Relaxed point defects in Si30C28BN (P3)

Each is one defect in a periodic cell, named by the atoms that it adds and removes. Nearby atoms may have rearranged, and its site needn't be the most stable one. Unless it was free, the lattice is the bulk crystal's, which may come from another functional.

N in place of one Si atom (B3C84N4Si89, charge -1), loosely relaxed in r2SCAN:
180
Lattice="8.0059 4.6222 0 0 9.2444 0 0 0 25.2156" pbc="T T T"
Si 7.969 4.62 0.012
Si 5.407 9.228 0.006
N 7.7 7.174 0.136
B 7.961 7.627 1.595
N 2.658 1.542 1.888
C 2.677 4.627 1.879
N 5.323 6.147 1.902
B 2.664 7.703 1.884
C 5.345 9.234 1.888
N 8.003 10.801 1.887
B 5.327 12.314 1.886
C 7.996 13.85 1.904
Si 1.751 3.101 2.437
Si 7.136 9.225 2.438
Si 4.423 4.624 2.527
Si 1.767 6.139 2.512
Si 7.1 6.132 2.525
Si 4.465 7.703 2.521
Si 1.756 9.255 2.523
Si 4.439 10.756 2.518
Si 7.126 12.32 2.528
C 1.768 3.068 4.368
C 4.431 4.641 4.429
C 1.755 6.147 4.417
C 7.086 6.135 4.429
C 4.471 7.685 4.424
C 7.125 9.24 4.37
C 1.764 9.268 4.425
C 4.42 10.762 4.42
C 7.136 12.304 4.431
Si 2.653 1.539 5.039
Si 2.649 4.612 5.023
Si 2.663 7.698 5.003
Si 7.994 7.686 5.002
Si 5.341 9.231 5.02
Si 8.003 10.765 5.042
Si 5.329 12.316 5.008
Si 7.997 13.853 5.045
Si 5.327 6.15 5.064
C 2.659 1.541 6.934
C 2.657 4.61 6.926
C 2.663 7.697 6.916
C 7.999 7.696 6.914
C 5.339 9.238 6.924
C 7.998 10.771 6.936
C 5.331 12.318 6.921
C 8 13.858 6.941
C 5.33 6.155 6.95
Si 3.553 9.235 7.543
Si 0.88 1.533 7.553
Si 3.552 3.074 7.551
Si 0.881 4.607 7.552
Si 6.219 4.609 7.557
Si 3.546 6.152 7.55
Si 0.885 7.691 7.55
Si 6.223 7.695 7.553
Si 6.219 10.776 7.551
C 0.883 1.534 9.45
C 3.553 3.074 9.448
C 0.883 4.612 9.45
C 3.549 6.155 9.448
C 0.885 7.694 9.449
C 6.223 7.697 9.449
C 3.553 9.237 9.443
C 6.221 10.778 9.449
C 6.221 4.612 9.453
Si 1.773 3.072 10.08
Si 4.441 4.612 10.079
Si 1.772 6.152 10.08
Si 7.11 6.153 10.08
Si 4.441 7.694 10.076
Si 1.773 9.234 10.077
Si 7.11 9.235 10.08
Si 4.442 10.776 10.078
Si 7.11 12.315 10.08
C 1.775 3.074 11.979
C 4.443 4.615 11.979
C 1.774 6.155 11.979
C 7.112 6.156 11.979
C 4.443 7.697 11.977
C 1.775 9.237 11.977
C 7.112 9.238 11.979
C 4.443 10.778 11.978
C 7.113 12.318 11.98
Si 0.887 1.539 12.606
Si 3.555 3.079 12.606
Si 0.887 4.62 12.607
Si 6.224 4.62 12.606
Si 3.555 6.161 12.605
Si 0.887 7.701 12.606
Si 6.224 7.702 12.605
Si 3.556 9.242 12.606
Si 6.224 10.783 12.606
C 0.891 1.547 14.496
C 3.559 3.088 14.496
C 0.891 4.629 14.497
C 6.228 4.628 14.495
C 3.56 6.17 14.495
C 0.891 7.711 14.496
C 6.228 7.711 14.495
C 3.559 9.25 14.496
C 6.228 10.791 14.497
Si 0.003 0.012 15.133
Si 2.672 1.551 15.135
Si 0.003 3.093 15.134
Si 5.34 3.092 15.134
Si 2.673 4.634 15.134
Si 0.003 6.175 15.134
Si 5.341 6.174 15.133
Si 2.672 7.715 15.135
Si 5.339 9.255 15.135
C 0.007 0.023 17.025
C 2.677 1.56 17.029
C 0.009 3.104 17.027
C 5.345 3.101 17.027
C 2.678 4.645 17.027
C 0.008 6.186 17.027
C 5.347 6.184 17.024
C 2.676 7.725 17.029
C 5.343 9.264 17.03
Si 0.896 1.559 17.66
Si 3.564 3.099 17.66
Si 0.898 4.643 17.661
Si 6.233 4.64 17.659
Si 3.569 6.183 17.661
Si 0.896 7.726 17.661
Si 6.234 7.722 17.661
Si 3.563 9.26 17.669
Si 6.234 10.802 17.661
C 0.897 1.565 19.543
C 3.562 3.1 19.542
C 6.234 4.641 19.542
C 0.902 4.651 19.54
C 3.576 6.188 19.544
C 0.897 7.733 19.544
C 6.24 7.724 19.544
C 6.237 10.801 19.543
C 3.565 9.263 19.559
Si 1.779 3.107 20.191
Si 4.452 4.636 20.181
Si 1.795 6.192 20.185
Si 7.125 6.18 20.181
Si 4.468 7.723 20.202
Si 1.78 9.273 20.201
Si 7.133 9.259 20.192
Si 4.457 10.805 20.187
Si 7.123 12.341 20.182
C 1.77 3.112 22.074
C 4.449 4.628 22.067
C 1.804 6.203 22.053
C 7.119 6.166 22.066
C 4.484 7.726 22.111
C 1.774 9.285 22.11
C 7.141 9.25 22.075
C 4.459 10.804 22.071
C 7.119 12.335 22.067
Si 0.866 1.602 22.743
Si 3.544 3.095 22.701
Si 6.226 4.63 22.7
Si 3.577 6.179 22.708
Si 0.891 7.724 22.708
Si 6.288 7.709 22.745
Si 3.569 9.276 22.712
Si 6.247 10.785 22.7
Si 0.909 4.668 22.762
C 3.527 3.093 24.581
C 6.209 4.602 24.58
C 0.967 4.77 24.56
C 3.605 6.175 24.582
C 0.869 7.744 24.583
C 3.563 9.279 24.589
C 6.255 10.772 24.579
C 0.721 1.621 24.68
C 6.375 7.581 24.681
Si 2.611 1.597 25.206
Si 2.638 4.659 25.19
Si 5.347 6.127 25.207
Si 0.041 6.158 25.163
Si 2.669 7.715 25.182
Si 5.321 12.305 25.184

N in place of one B atom (B2C84N4Si90, charge +1, atomic moments summing to 0.3 μB), relaxed in r2SCAN:
180
Lattice="8.0059 4.6222 0 0 9.2444 0 0 0 25.2156" pbc="T T T"
C 0.012 0.04 1.885
N 2.624 1.572 1.888
N 0.006 3.093 1.888
B 5.34 3.087 1.872
C 2.634 4.608 1.881
N 0.006 6.126 1.885
N 5.372 6.197 1.889
B 2.67 7.705 1.881
C 5.378 9.224 1.882
Si 1.814 3.109 2.545
Si 4.427 4.628 2.537
Si 7.101 6.143 2.513
Si 1.782 6.153 2.539
Si 4.458 7.72 2.539
Si 1.77 9.256 2.537
Si 7.11 9.289 2.543
Si 4.469 10.785 2.548
Si 7.122 12.359 2.548
C 1.778 3.086 4.401
C 4.441 4.67 4.423
C 1.762 6.166 4.424
C 7.107 6.196 4.382
C 4.475 7.717 4.425
C 1.777 9.29 4.423
C 7.131 9.272 4.399
C 4.431 10.787 4.429
C 7.146 12.34 4.43
Si 0 3.098 5.049
Si 5.338 3.099 5.034
Si 2.67 7.719 5.03
Si 0.007 0.019 5.053
Si 2.669 1.547 5.076
Si 2.666 4.643 5.058
Si 0.01 6.183 5.076
Si 5.333 6.184 5.068
Si 5.336 9.255 5.06
C 2.667 1.552 6.947
C 0 3.089 6.926
C 5.337 3.09 6.925
C 2.666 4.624 6.936
C 8.004 4.638 6.933
C 5.344 6.171 6.941
C 2.669 7.712 6.923
C 5.344 9.253 6.938
C 8.004 10.79 6.946
Si 0.888 1.546 7.576
Si 3.561 3.086 7.574
Si 0.888 4.625 7.575
Si 6.226 4.624 7.571
Si 3.557 6.168 7.566
Si 0.89 7.711 7.567
Si 6.227 7.709 7.575
Si 3.558 9.247 7.569
Si 6.223 10.792 7.574
C 0.886 1.542 9.456
C 3.558 3.082 9.457
C 0.888 4.621 9.455
C 6.226 4.622 9.455
C 3.556 6.163 9.451
C 0.889 7.706 9.451
C 6.227 7.703 9.456
C 3.557 9.243 9.453
C 6.224 10.786 9.457
Si 1.777 3.078 10.092
Si 4.445 4.619 10.09
Si 1.776 6.16 10.088
Si 7.114 6.16 10.093
Si 4.446 7.701 10.09
Si 1.777 9.242 10.09
Si 7.113 9.241 10.092
Si 4.445 10.781 10.091
Si 7.114 12.323 10.09
C 1.776 3.074 11.984
C 4.444 4.615 11.983
C 1.776 6.155 11.981
C 7.113 6.154 11.984
C 4.444 7.695 11.982
C 1.776 9.237 11.982
C 7.113 9.237 11.983
C 4.444 10.777 11.983
C 7.114 12.318 11.983
Si 0.888 1.536 12.608
Si 3.556 3.077 12.609
Si 0.888 4.618 12.608
Si 6.225 4.618 12.609
Si 3.556 6.159 12.608
Si 0.888 7.7 12.608
Si 6.225 7.7 12.608
Si 3.556 9.24 12.608
Si 6.225 10.781 12.608
C 0.889 1.538 14.497
C 3.557 3.079 14.498
C 0.889 4.62 14.498
C 6.226 4.62 14.498
C 3.557 6.161 14.497
C 0.889 7.701 14.497
C 6.226 7.701 14.497
C 3.557 9.241 14.497
C 6.226 10.782 14.497
Si 0.001 0 15.129
Si 2.669 1.541 15.128
Si 0 3.082 15.128
Si 5.338 3.082 15.128
Si 2.669 4.623 15.128
Si 0.001 6.164 15.128
Si 5.337 6.164 15.129
Si 2.669 7.704 15.129
Si 5.337 9.245 15.128
C 0.002 0.002 17.027
C 2.671 1.543 17.026
C 0.002 3.084 17.027
C 5.339 3.084 17.026
C 2.67 4.625 17.026
C 0.002 6.166 17.026
C 5.339 6.166 17.027
C 2.671 7.706 17.027
C 5.339 9.247 17.026
Si 0.891 1.539 17.645
Si 3.559 3.08 17.644
Si 0.89 4.622 17.645
Si 6.227 4.621 17.645
Si 3.559 6.162 17.647
Si 0.891 7.702 17.646
Si 6.227 7.703 17.644
Si 3.558 9.243 17.646
Si 6.228 10.783 17.643
C 0.891 1.535 19.54
C 3.556 3.076 19.538
C 0.89 4.619 19.54
C 6.228 4.62 19.539
C 3.558 6.158 19.544
C 0.89 7.698 19.543
C 6.226 7.698 19.539
C 3.558 9.24 19.544
C 6.228 10.779 19.537
Si 1.776 3.074 20.162
Si 4.447 4.611 20.162
Si 1.779 6.153 20.169
Si 7.118 6.157 20.162
Si 4.447 7.695 20.167
Si 1.777 9.236 20.166
Si 7.116 9.233 20.162
Si 4.45 10.779 20.161
Si 7.113 12.318 20.161
C 1.772 3.071 22.067
C 4.447 4.603 22.062
C 1.778 6.147 22.081
C 7.119 6.155 22.068
C 4.446 7.691 22.077
C 1.775 9.23 22.077
C 7.116 9.226 22.067
C 4.45 10.776 22.06
C 7.11 12.314 22.06
Si 0.892 1.536 22.688
Si 3.551 3.068 22.677
Si 0.883 4.61 22.69
Si 6.227 4.619 22.675
Si 3.567 6.144 22.685
Si 0.876 7.691 22.684
Si 6.228 7.694 22.688
Si 3.562 9.247 22.682
Si 6.231 10.771 22.676
C 0.897 1.539 24.617
C 3.54 3.071 24.572
C 0.881 4.612 24.623
C 6.233 4.632 24.568
C 3.573 6.143 24.582
C 0.87 7.692 24.581
C 6.226 7.694 24.618
C 3.565 9.254 24.576
C 6.239 10.767 24.572
Si 5.338 3.083 25.173
Si 2.679 4.619 25.207
Si 8.002 4.619 25.206
Si 5.341 6.151 25.189
Si 2.672 7.703 25.184
Si 8.001 7.69 25.174
Si 5.333 9.247 25.199
Si 2.677 10.779 25.176
Si 8.002 10.788 25.181

C in place of one B atom (B6C197N7Si210, charge +1), relaxed in r2SCAN:
420
Lattice="-10.6745 -9.2444 0 -13.3432 4.6222 0 0 0 -25.2156" pbc="T T T"
C -10.674 -9.211 -23.331
N -13.308 -7.68 -23.327
B -16.011 -6.16 -23.333
C -10.674 -6.162 -23.331
C -18.687 -4.619 -23.328
C -13.314 -4.637 -23.331
C -8.032 -4.638 -23.331
N -21.385 -3.062 -23.327
N -16.003 -3.086 -23.326
N -10.671 -3.122 -23.327
N -5.345 -3.085 -23.326
B -18.682 -1.541 -23.336
B -13.341 -1.541 -23.336
B -8.004 -1.541 -23.333
B -2.668 -1.537 -23.336
C -16.011 0.001 -23.33
C -10.672 -0.006 -23.328
C -5.33 0.005 -23.328
N -8.005 1.541 -23.325
N -13.342 1.551 -23.326
B -10.676 3.082 -23.333
Si -11.558 -7.705 -22.685
Si -19.551 -6.155 -22.676
Si -14.217 -6.151 -22.675
Si -8.895 -6.156 -22.685
Si -22.254 -4.612 -22.675
Si -16.918 -4.606 -22.677
Si -11.568 -4.623 -22.685
Si -6.246 -4.613 -22.678
Si -19.575 -3.096 -22.676
Si -14.227 -3.101 -22.679
Si -8.893 -3.099 -22.675
Si -16.88 -1.533 -22.679
Si -11.547 -1.537 -22.676
Si -6.205 -1.531 -22.677
Si -14.248 0.017 -22.679
Si -8.909 0.014 -22.675
Si -3.567 0.016 -22.675
Si -16.905 1.52 -22.679
Si -11.566 1.519 -22.677
Si -6.229 1.523 -22.676
Si -14.216 3.098 -22.679
C -11.577 -7.701 -20.809
C -19.542 -6.171 -20.784
C -14.206 -6.168 -20.786
C -8.888 -6.173 -20.809
C -22.244 -4.594 -20.786
C -16.908 -4.59 -20.785
C -11.555 -4.608 -20.808
C -6.234 -4.594 -20.788
C -19.595 -3.097 -20.786
C -14.25 -3.101 -20.788
C -8.914 -3.098 -20.786
C -3.58 -3.1 -20.787
C -11.534 -1.553 -20.786
C -16.871 -1.549 -20.787
C -6.195 -1.547 -20.785
C -14.237 0.032 -20.787
C -8.899 0.031 -20.783
C -3.559 0.034 -20.786
C -11.585 1.521 -20.785
C -6.248 1.524 -20.784
C -14.204 3.078 -20.788
Si -10.672 -9.241 -20.159
Si -16.015 -6.16 -20.189
Si -10.673 -6.161 -20.175
Si -18.681 -4.621 -20.152
Si -13.342 -4.622 -20.159
Si -8.006 -4.62 -20.159
Si -18.678 -1.539 -20.191
Si -13.342 -1.537 -20.191
Si -8.001 -1.536 -20.189
Si -2.669 -1.54 -20.191
Si -16.01 0.002 -20.153
Si -10.672 0.001 -20.152
Si -5.335 0.003 -20.152
Si -10.673 3.079 -20.189
Si -13.343 -7.697 -20.141
Si -21.351 -3.083 -20.141
Si -16.01 -3.08 -20.136
Si -10.669 -3.08 -20.141
Si -5.337 -3.08 -20.136
Si -13.342 1.543 -20.136
Si -8.005 1.542 -20.134
C -10.677 -9.238 -18.276
C -13.338 -7.702 -18.266
C -16.009 -6.161 -18.29
C -10.674 -6.161 -18.288
C -18.68 -4.619 -18.269
C -13.337 -4.62 -18.276
C -8.008 -4.626 -18.276
C -21.351 -3.076 -18.266
C -16.009 -3.079 -18.261
C -10.676 -3.084 -18.266
C -5.337 -3.082 -18.261
C -18.679 -1.54 -18.292
C -13.342 -1.539 -18.292
C -8.005 -1.541 -18.29
C -2.668 -1.54 -18.292
C -16.011 0.001 -18.27
C -10.675 0.001 -18.269
C -5.335 0.001 -18.269
C -13.344 1.544 -18.261
C -8.005 1.542 -18.258
C -10.675 3.084 -18.29
Si -15.123 -7.702 -17.647
Si -9.786 -7.702 -17.644
Si -17.787 -6.16 -17.645
Si -12.451 -6.161 -17.643
Si -20.459 -4.623 -17.647
Si -15.12 -4.623 -17.647
Si -9.784 -4.623 -17.644
Si -17.791 -3.078 -17.645
Si -12.456 -3.076 -17.645
Si -7.118 -3.081 -17.647
Si -20.454 -1.539 -17.645
Si -15.118 -1.537 -17.644
Si -9.783 -1.539 -17.647
Si -4.444 -1.541 -17.645
Si -17.79 -0.003 -17.644
Si -12.455 -0.001 -17.645
Si -7.116 -0.002 -17.645
Si -1.781 -0.003 -17.645
Si -15.125 1.544 -17.644
Si -9.787 1.544 -17.645
Si -12.452 3.085 -17.647
C -15.122 -7.702 -15.76
C -9.787 -7.702 -15.759
C -17.788 -6.162 -15.759
C -12.451 -6.162 -15.759
C -7.115 -6.162 -15.758
C -20.46 -4.622 -15.761
C -15.12 -4.624 -15.76
C -9.785 -4.624 -15.759
C -17.791 -3.08 -15.759
C -12.454 -3.08 -15.759
C -7.119 -3.082 -15.761
C -15.12 -1.539 -15.758
C -9.784 -1.541 -15.76
C -4.446 -1.54 -15.759
C -17.791 -0.002 -15.758
C -12.454 0 -15.759
C -7.117 -0.002 -15.759
C -1.779 -0.001 -15.759
C -15.124 1.543 -15.758
C -9.787 1.543 -15.759
C -12.453 3.085 -15.761
Si -11.565 -7.704 -15.125
Si -14.232 -6.163 -15.126
Si -8.895 -6.163 -15.125
Si -22.238 -4.622 -15.126
Si -16.9 -4.622 -15.127
Si -11.564 -4.621 -15.125
Si -6.227 -4.622 -15.126
Si -19.569 -3.082 -15.126
Si -14.233 -3.081 -15.126
Si -8.896 -3.082 -15.126
Si -3.559 -3.082 -15.126
Si -16.9 -1.541 -15.125
Si -11.564 -1.54 -15.126
Si -6.227 -1.542 -15.127
Si -14.233 0.001 -15.125
Si -8.896 0 -15.127
Si -3.559 -0.001 -15.126
Si -11.565 1.542 -15.127
Si -6.227 1.54 -15.127
Si -14.233 3.081 -15.126
Si -8.895 3.082 -15.128
C -11.565 -7.705 -13.232
C -14.233 -6.164 -13.233
C -8.895 -6.164 -13.232
C -22.239 -4.623 -13.233
C -16.901 -4.623 -13.234
C -11.565 -4.623 -13.232
C -6.228 -4.623 -13.233
C -19.57 -3.083 -13.233
C -14.233 -3.082 -13.233
C -8.896 -3.082 -13.233
C -3.559 -3.083 -13.233
C -16.901 -1.542 -13.233
C -11.564 -1.541 -13.233
C -6.227 -1.542 -13.234
C -14.233 0 -13.233
C -8.896 0 -13.234
C -3.559 -0.001 -13.233
C -11.565 1.541 -13.234
C -6.227 1.539 -13.234
C -14.233 3.081 -13.233
C -8.895 3.081 -13.235
Si -9.785 -7.705 -12.608
Si -17.791 -6.164 -12.609
Si -12.454 -6.164 -12.608
Si -7.116 -6.164 -12.607
Si -20.46 -4.623 -12.609
Si -15.123 -4.623 -12.608
Si -9.785 -4.623 -12.608
Si -17.791 -3.082 -12.609
Si -12.454 -3.081 -12.607
Si -7.117 -3.082 -12.609
Si -15.122 -1.541 -12.608
Si -9.785 -1.541 -12.609
Si -4.449 -1.542 -12.609
Si -17.791 -0.001 -12.608
Si -12.454 0 -12.609
Si -7.117 -0.001 -12.609
Si -1.78 -0.001 -12.607
Si -15.123 1.54 -12.608
Si -9.785 1.541 -12.609
Si -4.449 1.54 -12.609
Si -12.454 3.081 -12.608
C -9.785 -7.704 -10.719
C -17.791 -6.163 -10.721
C -12.453 -6.163 -10.719
C -7.116 -6.163 -10.719
C -20.46 -4.623 -10.72
C -15.122 -4.623 -10.72
C -9.785 -4.622 -10.72
C -17.791 -3.082 -10.72
C -12.453 -3.082 -10.719
C -7.116 -3.082 -10.72
C -15.122 -1.541 -10.72
C -9.785 -1.541 -10.72
C -4.448 -1.541 -10.72
C -17.791 0 -10.72
C -12.453 -0.001 -10.72
C -7.116 0 -10.721
C -1.779 0 -10.719
C -15.122 1.541 -10.72
C -9.785 1.541 -10.721
C -4.448 1.541 -10.72
C -12.453 3.081 -10.72
Si -13.343 -7.703 -10.089
Si -16.012 -6.163 -10.089
Si -10.674 -6.163 -10.089
Si -18.68 -4.622 -10.09
Si -13.344 -4.622 -10.089
Si -8.006 -4.622 -10.089
Si -21.349 -3.082 -10.089
Si -16.012 -3.082 -10.09
Si -10.674 -3.081 -10.089
Si -5.337 -3.081 -10.09
Si -18.68 -1.541 -10.089
Si -13.343 -1.54 -10.089
Si -8.005 -1.54 -10.089
Si -2.669 -1.541 -10.089
Si -16.011 0 -10.09
Si -10.674 0 -10.09
Si -5.337 0 -10.09
Si 0 0 -10.089
Si -13.343 1.541 -10.09
Si -8.006 1.541 -10.09
Si -10.674 3.081 -10.089
C -10.674 -9.243 -8.194
C -13.342 -7.702 -8.194
C -16.011 -6.162 -8.194
C -10.674 -6.162 -8.193
C -18.681 -4.621 -8.194
C -13.342 -4.622 -8.194
C -8.006 -4.621 -8.194
C -21.349 -3.08 -8.194
C -16.011 -3.081 -8.195
C -10.674 -3.081 -8.194
C -5.337 -3.08 -8.195
C -18.681 -1.54 -8.193
C -13.342 -1.54 -8.194
C -8.005 -1.54 -8.194
C -2.668 -1.539 -8.193
C -16.011 0.001 -8.195
C -10.673 0.001 -8.194
C -5.336 0.002 -8.194
C -13.342 1.542 -8.195
C -8.005 1.542 -8.195
C -10.674 3.083 -8.194
Si -15.121 -7.703 -7.572
Si -9.784 -7.703 -7.572
Si -17.791 -6.162 -7.573
Si -12.453 -6.162 -7.572
Si -7.117 -6.162 -7.572
Si -20.459 -4.621 -7.572
Si -15.122 -4.621 -7.572
Si -9.784 -4.621 -7.572
Si -17.79 -3.081 -7.573
Si -12.452 -3.081 -7.572
Si -7.116 -3.081 -7.572
Si -15.122 -1.54 -7.573
Si -9.784 -1.54 -7.572
Si -4.448 -1.54 -7.573
Si -17.79 0.002 -7.574
Si -12.453 0.001 -7.573
Si -7.115 0.002 -7.573
Si -1.778 0.002 -7.572
Si -15.121 1.541 -7.573
Si -9.784 1.541 -7.573
Si -12.453 3.082 -7.572
C -15.12 -7.702 -5.681
C -9.785 -7.703 -5.68
C -17.792 -6.163 -5.683
C -12.454 -6.163 -5.68
C -7.118 -6.163 -5.681
C -20.461 -4.621 -5.681
C -15.121 -4.622 -5.681
C -9.785 -4.622 -5.68
C -17.79 -3.082 -5.683
C -12.452 -3.083 -5.681
C -7.117 -3.082 -5.681
C -15.123 -1.541 -5.684
C -9.785 -1.542 -5.681
C -4.449 -1.54 -5.683
C -17.791 0.002 -5.684
C -12.453 0.001 -5.683
C -7.116 0.002 -5.683
C -1.778 0.003 -5.681
C -15.121 1.541 -5.684
C -9.784 1.54 -5.683
C -12.454 3.083 -5.681
Si -11.562 -7.702 -5.052
Si -14.232 -6.161 -5.05
Si -8.898 -6.162 -5.052
Si -22.239 -4.622 -5.05
Si -16.9 -4.624 -5.054
Si -11.563 -4.624 -5.052
Si -6.226 -4.624 -5.055
Si -19.568 -3.081 -5.055
Si -14.231 -3.079 -5.055
Si -8.894 -3.082 -5.051
Si -3.556 -3.08 -5.055
Si -16.903 -1.54 -5.055
Si -11.565 -1.539 -5.055
Si -6.229 -1.539 -5.054
Si -14.232 -0.002 -5.055
Si -8.895 -0.002 -5.054
Si -3.558 -0.002 -5.055
Si -11.562 1.543 -5.054
Si -6.225 1.543 -5.054
Si -14.235 3.082 -5.055
Si -8.898 3.082 -5.054
C -11.561 -7.701 -3.152
C -8.901 -6.162 -3.152
C -16.9 -4.628 -3.157
C -11.563 -4.628 -3.152
C -6.226 -4.628 -3.158
C -19.566 -3.08 -3.158
C -14.229 -3.079 -3.158
C -3.555 -3.079 -3.159
C -16.906 -1.54 -3.159
C -11.568 -1.539 -3.158
C -6.233 -1.54 -3.157
C -14.232 -0.005 -3.159
C -8.894 -0.006 -3.157
C -3.559 -0.005 -3.158
C -11.561 1.544 -3.157
C -6.223 1.544 -3.157
C -14.238 3.082 -3.158
C -8.901 3.082 -3.157
C -14.231 -6.162 -3.147
C -22.242 -4.622 -3.147
C -8.895 -3.085 -3.148
Si -9.782 -7.704 -2.53
Si -17.8 -6.165 -2.536
Si -12.455 -6.166 -2.53
Si -7.121 -6.166 -2.54
Si -20.458 -4.614 -2.536
Si -15.12 -4.613 -2.536
Si -9.787 -4.62 -2.53
Si -17.783 -3.087 -2.537
Si -12.449 -3.084 -2.539
Si -7.109 -3.088 -2.536
Si -15.131 -1.543 -2.538
Si -9.794 -1.544 -2.536
Si -4.457 -1.545 -2.537
Si -17.788 0.008 -2.537
Si -12.453 0.01 -2.537
Si -7.114 0.009 -2.535
Si -1.78 0.005 -2.539
Si -15.116 1.534 -2.537
Si -9.779 1.534 -2.536
Si -4.441 1.534 -2.536
Si -12.463 3.078 -2.536
C -9.779 -7.702 -0.616
C -17.808 -6.167 -0.644
C -12.455 -6.168 -0.616
C -7.133 -6.168 -0.647
C -20.458 -4.603 -0.643
C -15.114 -4.605 -0.643
C -9.789 -4.618 -0.616
C -17.776 -3.095 -0.645
C -12.44 -3.093 -0.647
C -7.105 -3.096 -0.644
C -15.139 -1.545 -0.646
C -9.802 -1.549 -0.643
C -4.467 -1.546 -0.645
C -17.786 0.017 -0.646
C -12.448 0.02 -0.645
C -7.111 0.018 -0.644
C -1.775 0.017 -0.647
C -15.109 1.529 -0.646
C -9.772 1.528 -0.644
C -4.431 1.53 -0.643
C -12.472 3.08 -0.644
Si -13.343 -7.708 -0.031
Si -16.013 -6.161 -0.034
Si -10.674 -6.162 -0.012
Si -18.681 -4.621 -0.008
Si -13.343 -4.617 -0.012
Si -8.001 -4.623 -0.011
Si -21.344 -3.079 -0.031
Si -16.01 -3.08 -0.028
Si -10.678 -3.078 -0.031
Si -5.337 -3.082 -0.028
Si -18.677 -1.541 -0.037
Si -13.343 -1.537 -0.037
Si -8.004 -1.54 -0.033
Si -2.671 -1.542 -0.037
Si -16.011 0.001 -0.01
Si -10.674 0 -0.008
Si -5.336 0.001 -0.008
Si -0.004 -0.002 -0.012
Si -13.344 1.543 -0.028
Si -8.005 1.541 -0.026
Si -10.675 3.081 -0.034
